Relaxed structures from a DFT study of an O vacancy near the interface of monoclinic HfO2(001) on amorphous SiO2

They can include metastable forms and reference structures, such as a clean host or a free molecule. Learned potentials proposed many of the starting structures, and made any amorphous part.

A periodic cell (Hf50O177Si39, charge +1, net moment 1 μB), relaxed in r2SCAN:
266
Lattice="11.4649 0 0 0.1224 11.5557 0 0 0 26.6217" pbc="T T T"
O 0.519 4.065 0.048
O 10.495 1.813 0.098
O 2.868 8.628 0.088
O 7.929 8.828 0.109
O 3.444 11.304 0.078
O 1.156 6.707 0.197
O 6.139 4.15 0.291
O 2.757 2.284 0.487
O 9.637 5.287 0.533
O 0.574 9.299 0.512
O 7.444 0.243 0.611
O 5.46 7 0.743
Hf 5.668 11.396 0.702
Hf 3.554 6.769 0.955
Hf 9.981 9.005 0.982
Hf 0.772 2.225 1.229
Hf 7.745 4.484 1.236
Hf 9.11 0.782 1.406
Hf 4.721 3.184 1.387
Hf 0.124 5.568 1.591
Hf 2.405 10.091 1.553
O 3.607 4.889 1.744
Hf 6.819 7.974 1.685
O 1.188 0.305 1.767
O 8.304 2.681 1.801
O 5.857 9.717 1.888
O 10.623 7.344 1.995
O 5.469 1.436 2.355
O 10.123 10.679 2.389
O 0.907 3.761 2.543
O 7.743 6.152 2.464
O 3.291 8.344 2.56
O 10.807 1.736 2.739
O 8.61 8.658 2.721
O 6.287 4.01 2.816
O 1.674 6.263 2.816
O 3.862 10.96 2.764
O 3.536 2.844 3.221
O 10.326 5.109 3.236
O 8.135 0.551 3.28
O 1.247 9.729 3.267
O 5.881 7.569 3.493
Hf 7.142 2.29 3.689
Hf 2.617 4.612 3.7
Hf 9.492 6.962 3.716
Hf 4.836 9.343 3.749
Hf 0.334 11.551 3.655
Hf 3.971 1.047 4.028
Hf 1.772 7.923 4.129
Hf 8.665 10.293 4.099
Hf 10.857 3.344 4.16
Hf 6.317 5.677 4.177
O 1.936 0.778 4.403
O 8.853 3.03 4.504
O 4.32 5.381 4.472
O 6.654 10.02 4.455
O 11.227 7.55 4.56
O 5.865 1.309 5.03
O 10.548 10.545 5.041
O 1.31 3.63 5.099
O 8.223 5.921 5.118
O 3.649 8.241 5.155
O 11.151 1.462 5.336
O 4.372 10.72 5.342
O 6.6 3.776 5.382
O 2.063 6.073 5.413
O 8.95 8.381 5.372
O 3.595 2.041 5.899
O 1.363 8.967 5.916
O 8.28 11.294 5.925
O 10.498 4.374 5.963
O 5.958 6.583 6.053
Hf 1.593 1.731 6.286
Hf 10.853 8.613 6.342
Hf 6.28 10.954 6.296
Hf 8.479 4.05 6.351
Hf 3.928 6.35 6.378
Hf 9.906 0.41 6.71
Hf 5.318 2.742 6.715
Hf 3.108 9.646 6.742
Hf 0.775 5.057 6.787
Hf 7.703 7.339 6.791
O 2.142 11.44 7.039
O 8.973 2.23 7.13
O 4.367 4.525 7.136
O 6.718 9.117 7.099
O 11.32 6.851 7.234
O 10.884 10.269 7.643
O 6.214 1.041 7.655
O 1.655 3.346 7.709
O 8.58 5.644 7.776
O 4.007 7.949 7.765
O 0.103 1.284 7.948
O 4.784 10.513 7.929
O 7.018 3.62 7.993
O 2.448 5.912 8.041
O 9.354 8.186 8.033
O 8.83 0.076 8.521
O 4.278 2.422 8.538
O 2.006 9.29 8.503
O 11.158 4.703 8.625
O 6.669 7.028 8.685
Hf 7.917 1.868 8.904
Hf 5.67 8.801 8.941
Hf 1.093 11.106 8.875
Hf 3.326 4.202 8.974
Hf 10.238 6.511 9.071
Hf 4.71 0.59 9.282
Hf 0.165 2.888 9.369
Hf 7.105 5.2 9.436
Hf 9.384 9.825 9.354
Hf 2.498 7.549 9.452
O 2.714 0.236 9.671
O 7.397 9.525 9.727
O 9.642 2.436 9.871
O 5.098 4.885 9.86
O 0.534 7.098 9.926
O 11.265 10.117 10.208
O 6.597 0.832 10.251
O 2.029 3.168 10.3
O 8.969 5.386 10.418
O 4.433 7.727 10.391
O 0.467 0.984 10.542
O 7.339 3.289 10.534
O 5.143 10.226 10.513
O 2.832 5.597 10.638
O 9.694 7.918 10.731
O 4.323 1.614 11.07
O 2.116 8.848 11.105
O 8.974 10.949 11.137
O 11.26 3.868 11.261
Hf 2.321 1.202 11.523
O 6.719 6.11 11.522
Hf 9.224 3.627 11.592
Hf 4.715 5.918 11.627
Hf 7.068 10.448 11.602
Hf 0.122 8.258 11.708
Hf 6.138 2.19 11.788
Hf 10.757 11.532 11.825
Hf 3.857 9.466 11.898
Hf 1.561 4.587 12.026
Hf 8.425 7.019 12.363
O 7.542 8.749 12.379
O 3.04 11.147 12.373
O 5.012 3.844 12.492
O 1.472 6.891 12.579
O 11.015 9.841 12.727
O 9.649 1.651 12.79
O 2.535 2.884 12.84
O 7.214 0.664 12.881
O 7.612 3.071 13.046
O 4.019 7.719 13.007
O 0.698 0.667 13.144
O 9.374 4.918 13.114
O 5.475 10.494 13.088
O 10.493 7.067 13.168
O 3.298 5.393 13.273
Si 3.993 3.087 13.533
O 4.764 1.579 13.61
Si 8.259 1.704 13.634
Si 2.729 6.886 13.589
O 0.501 4.783 13.667
Si 10.611 5.585 13.939
Si 5.036 0.034 14.235
O 1.618 9.835 14.266
O 8.09 6.912 14.359
Si 0.847 11.301 14.458
O 3.865 3.499 15.051
O 2.32 7.404 15.078
O 3.961 10.972 15.099
O 10.813 11.045 15.087
O 8.223 1.681 15.263
O 6.132 0.274 15.392
Si 1.602 8.791 15.517
O 8.935 9.14 15.524
O 10.459 5.421 15.556
O 1.561 0.432 15.695
Si 8.23 7.672 15.749
O 11.505 8.612 15.879
Si 10.349 9.758 15.963
Si 6.897 1.425 16.203
Si 2.911 11.105 16.295
O 6.029 2.797 16.394
O 6.772 7.839 16.411
Si 4.62 3.614 16.453
O 4.737 5.2 16.73
O 2.392 9.603 16.703
O 9.056 6.945 16.982
Si 10.289 5.913 17.076
O 3.596 2.984 17.528
O 10.26 10.222 17.508
O 3.43 0.306 17.572
O 0.173 6.666 17.593
O 7.195 0.831 17.685
O 4.574 7.748 17.657
Si 6.096 8.332 17.77
O 6.33 9.923 17.823
Si 4.217 6.181 17.91
O 10.082 4.756 18.247
O 2.639 6.053 18.178
Si 3.096 1.699 18.331
O 1.505 1.734 18.596
Si 7.013 11.117 18.662
Si 1.226 6.481 18.782
Si 10.029 10.691 19.003
O 5.021 5.666 19.213
O 6.655 7.734 19.189
O 10.65 0.542 19.255
O 8.45 10.736 19.341
O 1.381 7.918 19.576
Si 0.365 1.529 19.71
O 3.894 1.721 19.726
Si 10.75 4.484 19.726
O 0.637 5.39 19.819
O 5.919 11.398 19.821
O 11.162 2.945 20.011
Si 6.155 6.452 20.046
O 10.79 9.631 20.017
O 7.404 5.485 20.322
Si 0.659 8.941 20.542
Si 4.806 0.784 20.653
O 1.115 0.829 21.027
O 9.796 4.866 20.97
O 5.78 1.692 21.534
O 5.447 6.821 21.468
O 3.772 11.442 21.481
Si 8.314 5.014 21.572
Si 2.187 11.243 21.631
O 5.198 4.189 21.959
O 7.722 3.58 22.12
O 0.582 8.454 22.061
Si 6.219 3 22.374
Si 5.014 5.694 22.554
O 8.282 6.178 22.719
O 1.697 10.571 23.007
O 3.522 5.829 23.093
Si 0.709 9.298 23.457
O 5.983 5.802 23.844
O 6.046 2.479 23.901
O 10.738 9.799 23.915
Si 7.367 6.586 24.018
O 10.119 0.679 24.315
O 1.679 4.692 24.348
O 7.079 8.149 24.265
O 11.246 2.955 24.407
O 8.252 10.389 24.485
O 3.521 1.409 24.569
Si 3.195 5.174 24.556
O 1.325 8.383 24.605
O 10.674 5.469 24.75
Si 9.772 10.755 24.801
Si 4.79 2.423 24.902
O 4.109 3.877 24.907
Si 0.313 4.34 25.064
Si 11.088 1.583 25.203
O 8.117 6.009 25.337
Si 7.247 9.399 25.306
O 1.121 1.006 25.623
O 3.44 6.22 25.702
O 5.919 10.19 25.72
Si 9.671 6.2 25.785
Si 2.747 1.07 25.967
O 10.131 7.713 25.988
Si 1.367 8.194 26.219
O 5.196 1.82 26.366
O 9.966 10.743 26.406

A periodic cell (Hf50O177Si39, charge +1, net moment 1 μB), relaxed in r2SCAN:
266
Lattice="11.4649 0 0 0.1224 11.5557 0 0 0 26.6217" pbc="T T T"
O 10.599 1.841 0.096
O 0.609 4.122 0.054
O 2.967 8.651 0.143
O 1.265 6.763 0.231
O 7.993 8.857 0.177
O 6.039 3.794 0.262
O 3.551 11.263 0.315
O 0.629 9.303 0.515
O 7.428 0.324 0.598
O 9.609 5.218 0.646
O 2.866 2.291 0.747
O 5.553 6.885 0.772
Hf 5.721 11.228 0.806
Hf 3.614 6.767 0.907
Hf 10.034 8.988 0.993
Hf 7.643 4.433 1.174
Hf 0.788 2.236 1.3
Hf 9.134 0.777 1.384
Hf 4.637 3.245 1.55
Hf 0.162 5.595 1.613
Hf 6.899 7.888 1.722
Hf 2.418 10.035 1.66
O 1.229 0.307 1.821
O 8.326 2.707 1.798
O 3.585 4.954 1.848
O 5.91 9.64 1.939
O 10.666 7.349 2.032
O 5.374 1.397 2.217
O 10.132 10.68 2.41
O 7.761 6.085 2.478
O 0.941 3.765 2.593
O 3.304 8.293 2.619
O 10.813 1.742 2.753
O 6.276 4.005 2.817
O 8.648 8.628 2.757
O 1.623 6.258 2.912
O 3.89 10.879 2.878
O 8.126 0.539 3.251
O 10.387 5.12 3.293
O 1.239 9.712 3.328
O 3.605 2.89 3.402
O 5.933 7.54 3.52
Hf 7.193 2.293 3.698
Hf 0.336 11.554 3.695
Hf 2.606 4.65 3.807
Hf 9.527 6.943 3.76
Hf 4.862 9.29 3.832
Hf 3.972 1.016 4.08
Hf 8.685 10.284 4.122
Hf 10.877 3.354 4.203
Hf 6.341 5.659 4.229
Hf 1.782 7.908 4.195
O 1.947 0.773 4.438
O 8.868 3.016 4.524
O 4.341 5.404 4.524
O 6.677 10.001 4.485
O 11.239 7.546 4.613
O 5.883 1.307 4.99
O 10.561 10.539 5.067
O 1.323 3.623 5.159
O 8.248 5.914 5.151
O 3.673 8.227 5.216
O 11.165 1.452 5.358
O 6.623 3.766 5.399
O 8.967 8.38 5.411
O 4.407 10.702 5.406
O 2.086 6.064 5.473
O 8.297 11.311 5.922
O 3.618 1.966 5.977
O 10.511 4.36 6.004
O 1.383 8.948 5.973
O 5.986 6.576 6.096
Hf 1.604 1.716 6.341
Hf 6.307 10.939 6.338
Hf 8.492 4.045 6.398
Hf 3.956 6.341 6.443
Hf 10.866 8.604 6.396
Hf 9.919 0.404 6.745
Hf 5.332 2.731 6.744
Hf 7.729 7.336 6.838
Hf 3.128 9.636 6.806
Hf 0.787 5.044 6.855
O 6.745 9.116 7.137
O 2.146 11.419 7.071
O 8.99 2.224 7.155
O 4.381 4.505 7.164
O 11.338 6.841 7.279
O 6.232 1.035 7.66
O 10.897 10.265 7.674
O 1.677 3.328 7.755
O 8.601 5.635 7.808
O 4.031 7.937 7.819
O 0.116 1.275 7.977
O 7.035 3.615 8.018
O 4.806 10.499 7.977
O 2.471 5.897 8.087
O 9.375 8.177 8.074
O 8.832 0.062 8.537
O 4.322 2.424 8.582
O 2.03 9.282 8.557
O 11.179 4.693 8.668
O 6.696 7.024 8.722
Hf 7.934 1.864 8.939
Hf 1.107 11.098 8.92
Hf 3.351 4.191 9.028
Hf 5.69 8.794 8.996
Hf 10.256 6.505 9.127
Hf 4.723 0.583 9.322
Hf 0.186 2.875 9.42
Hf 9.402 9.821 9.399
Hf 7.127 5.194 9.482
Hf 2.522 7.537 9.514
O 2.727 0.24 9.697
O 7.418 9.514 9.768
O 9.659 2.424 9.897
O 5.123 4.888 9.89
O 0.557 7.083 9.969
O 11.283 10.115 10.236
O 6.614 0.826 10.27
O 2.054 3.159 10.341
O 8.996 5.369 10.444
O 4.462 7.721 10.439
O 0.483 0.979 10.575
O 7.357 3.281 10.559
O 5.162 10.217 10.555
O 2.861 5.587 10.678
O 9.719 7.905 10.771
O 4.34 1.596 11.105
O 2.141 8.827 11.155
O 8.991 10.95 11.161
O 11.281 3.849 11.299
Hf 2.337 1.192 11.572
Hf 9.243 3.618 11.632
O 6.75 6.098 11.565
Hf 7.088 10.442 11.645
Hf 4.742 5.903 11.679
Hf 6.155 2.179 11.82
Hf 0.146 8.232 11.764
Hf 10.774 11.524 11.866
Hf 3.887 9.45 11.954
Hf 1.581 4.578 12.081
Hf 8.452 7.016 12.433
O 7.562 8.745 12.418
O 3.06 11.13 12.393
O 5.031 3.834 12.506
O 1.501 6.857 12.611
O 11.016 9.821 12.743
O 9.67 1.652 12.818
O 7.242 0.661 12.903
O 2.562 2.872 12.882
O 7.631 3.068 13.064
O 9.392 4.911 13.148
O 4.044 7.693 13.052
O 5.5 10.494 13.119
O 0.728 0.635 13.165
O 10.529 7.045 13.21
O 3.323 5.373 13.308
O 4.794 1.576 13.638
Si 4.023 3.086 13.572
Si 2.751 6.863 13.637
Si 8.279 1.704 13.668
O 0.513 4.76 13.707
Si 10.625 5.563 14.002
Si 5.065 0.031 14.277
O 1.625 9.786 14.286
O 8.168 6.931 14.416
Si 0.869 11.264 14.483
O 3.923 3.531 15.074
O 2.322 7.371 15.115
O 3.98 10.962 15.111
O 10.827 11.02 15.081
O 8.238 1.7 15.287
O 6.171 0.267 15.415
O 10.463 5.378 15.608
Si 1.619 8.765 15.566
O 8.971 9.149 15.642
O 1.581 0.394 15.711
Si 8.296 7.665 15.83
O 11.529 8.615 15.963
Si 10.389 9.785 16.052
Si 6.926 1.417 16.246
Si 2.937 11.083 16.323
O 6.816 7.79 16.443
O 6.019 2.757 16.46
Si 4.619 3.592 16.515
O 2.444 9.574 16.718
O 4.79 5.163 16.823
O 9.125 6.928 17.045
Si 10.337 5.863 17.148
O 3.52 2.956 17.505
O 10.362 10.36 17.548
O 3.449 0.295 17.579
O 0.26 6.554 17.625
O 7.285 0.819 17.7
O 4.615 7.744 17.672
O 6.383 9.947 17.748
Si 6.126 8.36 17.768
Si 4.282 6.178 17.983
O 10.08 4.718 18.318
O 2.719 5.992 18.266
Si 3.072 1.671 18.355
O 1.498 1.666 18.687
Si 7.095 11.086 18.653
Si 1.281 6.384 18.863
Si 10.108 10.586 19.114
O 6.716 7.848 19.205
O 5.152 5.738 19.273
O 8.504 10.675 19.346
O 10.773 0.365 19.571
O 3.958 1.722 19.683
O 1.402 7.753 19.701
Si 10.775 4.397 19.785
O 0.708 5.219 19.829
O 5.993 11.354 19.798
Si 0.444 1.458 19.901
O 10.732 9.353 19.978
O 11.106 2.845 20.067
Si 6.248 6.587 20.093
O 7.524 5.676 20.431
Si 0.809 9.052 20.449
Si 4.923 0.812 20.588
O 9.855 4.848 21.052
O 1.302 0.982 21.214
O 5.972 1.869 21.219
O 5.518 6.997 21.499
O 3.995 11.535 21.54
Si 8.389 5.088 21.658
O 5.173 4.375 21.797
O 0.848 8.763 22.057
Si 2.467 0.476 22.227
Si 6.166 3.139 22.174
O 7.689 3.695 22.176
Si 5.007 5.835 22.501
O 8.361 6.164 22.898
O 3.501 6.023 23.012
O 2.975 1.782 23.07
O 1.934 10.874 23.207
Si 0.977 9.545 23.455
O 5.638 2.562 23.601
O 5.943 5.825 23.834
Si 4.1 2.424 24.046
O 10.96 9.889 24.009
Si 7.346 6.545 24.115
O 1.431 5.258 24.323
O 10.269 0.729 24.376
O 0.103 2.955 24.408
Si 3.03 5.354 24.414
O 7.145 8.122 24.359
O 8.397 10.359 24.52
O 3.557 3.829 24.564
O 1.516 8.528 24.613
O 10.418 5.251 24.819
Si 9.914 10.787 24.83
Si 0.308 4.422 25.075
Si 11.28 1.617 25.228
O 4.141 1.403 25.314
Si 7.352 9.402 25.336
O 7.974 5.946 25.524
O 1.334 1.082 25.739
O 3.553 6.146 25.684
O 6.004 10.168 25.747
Si 9.574 6.104 25.886
O 10.109 7.598 26.055
Si 1.472 8.245 26.201
Si 2.898 1.067 26.273
O 10.013 10.782 26.459

A periodic cell (Hf50O177Si39, charge +2), relaxed in r2SCAN:
266
Lattice="11.4649 0 0 0.1224 11.5557 0 0 0 26.6217" pbc="T T T"
O 0.597 4.13 0.025
O 10.588 1.849 0.072
O 2.95 8.659 0.117
O 7.977 8.861 0.144
O 6.027 3.796 0.233
O 1.246 6.762 0.2
O 3.544 11.271 0.281
O 0.61 9.311 0.491
O 7.42 0.32 0.569
O 9.589 5.226 0.609
O 2.853 2.3 0.7
O 5.54 6.887 0.737
Hf 5.71 11.232 0.795
Hf 3.606 6.775 0.892
Hf 10.014 8.992 0.974
Hf 7.629 4.431 1.152
Hf 0.778 2.239 1.28
Hf 9.117 0.783 1.368
Hf 4.624 3.249 1.524
Hf 0.143 5.595 1.593
Hf 2.411 10.046 1.64
Hf 6.885 7.886 1.698
O 1.223 0.315 1.794
O 8.314 2.708 1.775
O 3.572 4.958 1.815
O 5.901 9.639 1.915
O 10.646 7.35 1.999
O 5.361 1.399 2.184
O 10.117 10.681 2.378
O 7.746 6.085 2.45
O 0.925 3.767 2.566
O 3.293 8.294 2.587
O 10.801 1.741 2.728
O 8.632 8.629 2.729
O 6.26 4.004 2.789
O 3.885 10.881 2.847
O 1.608 6.26 2.88
O 8.109 0.539 3.225
O 10.369 5.12 3.262
O 1.227 9.715 3.298
O 3.583 2.888 3.366
O 5.913 7.538 3.488
Hf 7.175 2.294 3.678
Hf 9.509 6.943 3.737
Hf 0.32 11.554 3.673
Hf 2.588 4.651 3.782
Hf 4.849 9.288 3.809
Hf 3.954 1.018 4.057
Hf 8.667 10.284 4.099
Hf 10.86 3.354 4.181
Hf 6.324 5.658 4.205
Hf 1.764 7.909 4.169
O 1.931 0.767 4.415
O 8.852 3.015 4.499
O 4.324 5.4 4.497
O 6.662 9.996 4.463
O 11.223 7.546 4.585
O 5.864 1.307 4.962
O 10.545 10.54 5.04
O 1.306 3.623 5.131
O 8.231 5.915 5.123
O 3.654 8.227 5.187
O 11.149 1.453 5.333
O 6.606 3.766 5.37
O 2.068 6.066 5.444
O 8.951 8.381 5.385
O 4.39 10.702 5.38
O 3.599 1.969 5.947
O 1.364 8.951 5.944
O 8.279 11.313 5.894
O 10.493 4.363 5.976
O 5.967 6.58 6.066
Hf 1.586 1.714 6.318
Hf 6.289 10.938 6.315
Hf 8.475 4.045 6.371
Hf 3.938 6.342 6.416
Hf 10.85 8.603 6.372
Hf 9.901 0.403 6.721
Hf 5.313 2.732 6.718
Hf 0.769 5.045 6.828
Hf 7.71 7.337 6.812
Hf 3.109 9.636 6.78
O 8.972 2.223 7.13
O 4.362 4.506 7.138
O 6.73 9.118 7.117
O 2.131 11.421 7.052
O 11.322 6.842 7.256
O 6.211 1.035 7.634
O 1.656 3.327 7.728
O 10.878 10.264 7.651
O 8.58 5.635 7.778
O 4.01 7.938 7.791
O 0.097 1.271 7.954
O 7.014 3.613 7.987
O 4.787 10.498 7.953
O 2.45 5.896 8.061
O 9.356 8.175 8.053
O 8.807 0.057 8.51
O 2.004 9.278 8.529
O 4.298 2.42 8.553
O 11.158 4.691 8.639
O 6.671 7.021 8.691
Hf 7.91 1.859 8.908
Hf 1.085 11.092 8.896
Hf 3.329 4.189 9
Hf 5.668 8.792 8.971
Hf 10.238 6.502 9.101
Hf 4.701 0.58 9.295
Hf 0.166 2.873 9.39
Hf 7.104 5.193 9.446
Hf 9.376 9.819 9.375
Hf 2.497 7.535 9.487
O 2.707 0.229 9.68
O 7.397 9.502 9.754
O 9.638 2.417 9.867
O 5.099 4.885 9.863
O 0.534 7.079 9.954
O 6.591 0.822 10.245
O 11.258 10.109 10.218
O 2.031 3.158 10.313
O 8.97 5.365 10.408
O 4.436 7.719 10.411
O 7.332 3.277 10.524
O 5.141 10.216 10.535
O 0.463 0.975 10.555
O 2.836 5.588 10.654
O 9.696 7.898 10.758
O 4.315 1.595 11.079
O 2.116 8.83 11.13
O 8.967 10.947 11.142
O 11.258 3.852 11.268
Hf 2.317 1.187 11.544
O 6.728 6.102 11.532
Hf 9.218 3.613 11.588
Hf 4.721 5.905 11.646
Hf 7.066 10.437 11.626
Hf 0.122 8.237 11.745
Hf 6.131 2.179 11.788
Hf 10.751 11.521 11.839
Hf 3.86 9.453 11.925
Hf 1.557 4.577 12.045
Hf 8.427 7.012 12.395
O 7.547 8.745 12.413
O 3.033 11.131 12.386
O 5.007 3.833 12.481
O 1.478 6.871 12.605
O 10.999 9.827 12.739
O 9.646 1.65 12.79
O 7.213 0.664 12.881
O 2.531 2.871 12.85
O 7.607 3.072 13.029
O 4.029 7.694 13.022
O 9.366 4.914 13.098
O 5.474 10.493 13.103
O 0.686 0.631 13.16
O 10.501 7.049 13.203
O 3.302 5.371 13.281
Si 3.991 3.087 13.538
O 4.76 1.577 13.613
Si 8.255 1.711 13.631
Si 2.74 6.862 13.611
O 0.493 4.762 13.68
Si 10.596 5.551 13.955
Si 5.035 0.036 14.25
O 1.611 9.783 14.277
O 8.13 6.895 14.391
Si 0.84 11.254 14.468
O 3.873 3.518 15.046
O 2.344 7.369 15.104
O 3.965 10.964 15.11
O 10.819 10.984 15.12
O 8.216 1.721 15.255
O 6.138 0.292 15.393
Si 1.624 8.755 15.543
O 10.402 5.312 15.561
O 8.964 9.099 15.63
O 1.554 0.398 15.693
Si 8.266 7.623 15.798
O 11.537 8.555 15.943
Si 10.389 9.712 16.029
Si 6.897 1.451 16.2
Si 2.909 11.091 16.303
O 5.995 2.794 16.427
O 6.795 7.777 16.428
Si 4.585 3.61 16.471
O 2.414 9.581 16.713
O 4.727 5.191 16.763
O 9.089 6.876 17.024
Si 10.274 5.785 17.09
O 3.506 2.984 17.495
O 3.399 0.309 17.574
O 0.222 6.459 17.567
O 10.365 10.2 17.575
O 7.255 0.859 17.664
O 4.594 7.775 17.652
Si 6.111 8.381 17.735
O 6.37 9.968 17.695
Si 4.283 6.203 17.94
Si 3.044 1.698 18.331
O 10.033 4.651 18.281
O 2.718 6.05 18.292
Si 7.041 11.126 18.597
O 1.464 1.721 18.666
Si 1.23 6.26 18.786
Si 10.037 10.6 19.07
O 5.171 5.746 19.208
O 6.698 7.887 19.181
O 8.457 10.73 19.312
O 10.819 0.283 19.528
O 3.902 1.738 19.68
Si 10.713 4.329 19.747
O 1.192 7.656 19.701
O 5.94 11.372 19.743
O 0.685 5.11 19.771
Si 0.429 1.442 19.874
O 11.012 2.776 20.068
Si 6.237 6.61 20.055
O 10.579 9.361 20.071
O 7.523 5.714 20.395
Si 4.898 0.835 20.559
Si 0.373 8.617 20.6
O 9.84 4.87 21.01
O 1.288 0.917 21.165
O 5.96 1.887 21.17
O 5.481 7.01 21.446
O 3.988 11.543 21.523
Si 8.367 5.107 21.627
O 5.154 4.392 21.747
O 0.89 8.823 22.048
Si 6.144 3.157 22.132
O 7.669 3.713 22.128
Si 2.471 0.507 22.205
Si 4.988 5.849 22.462
O 8.358 6.191 22.855
O 2.948 1.837 23.005
O 3.482 6.04 22.977
O 1.941 10.896 23.188
Si 0.977 9.614 23.504
O 5.614 2.576 23.553
O 5.94 5.838 23.779
O 10.928 9.92 23.934
Si 4.078 2.449 24.01
Si 7.336 6.566 24.081
O 10.254 0.744 24.346
O 1.416 5.267 24.284
O 7.127 8.141 24.317
O 0.092 2.965 24.38
Si 3.015 5.376 24.39
O 3.551 3.854 24.535
O 8.377 10.367 24.482
O 1.492 8.55 24.597
O 10.41 5.266 24.783
Si 9.883 10.81 24.804
Si 0.295 4.432 25.05
O 4.098 1.397 25.244
Si 11.265 1.63 25.207
Si 7.331 9.414 25.312
O 7.965 5.961 25.478
O 3.536 6.179 25.648
O 1.316 1.072 25.695
O 5.985 10.18 25.719
Si 9.562 6.116 25.854
O 10.099 7.612 26.013
Si 2.881 1.069 26.237
Si 1.455 8.246 26.198
O 10.008 10.782 26.421
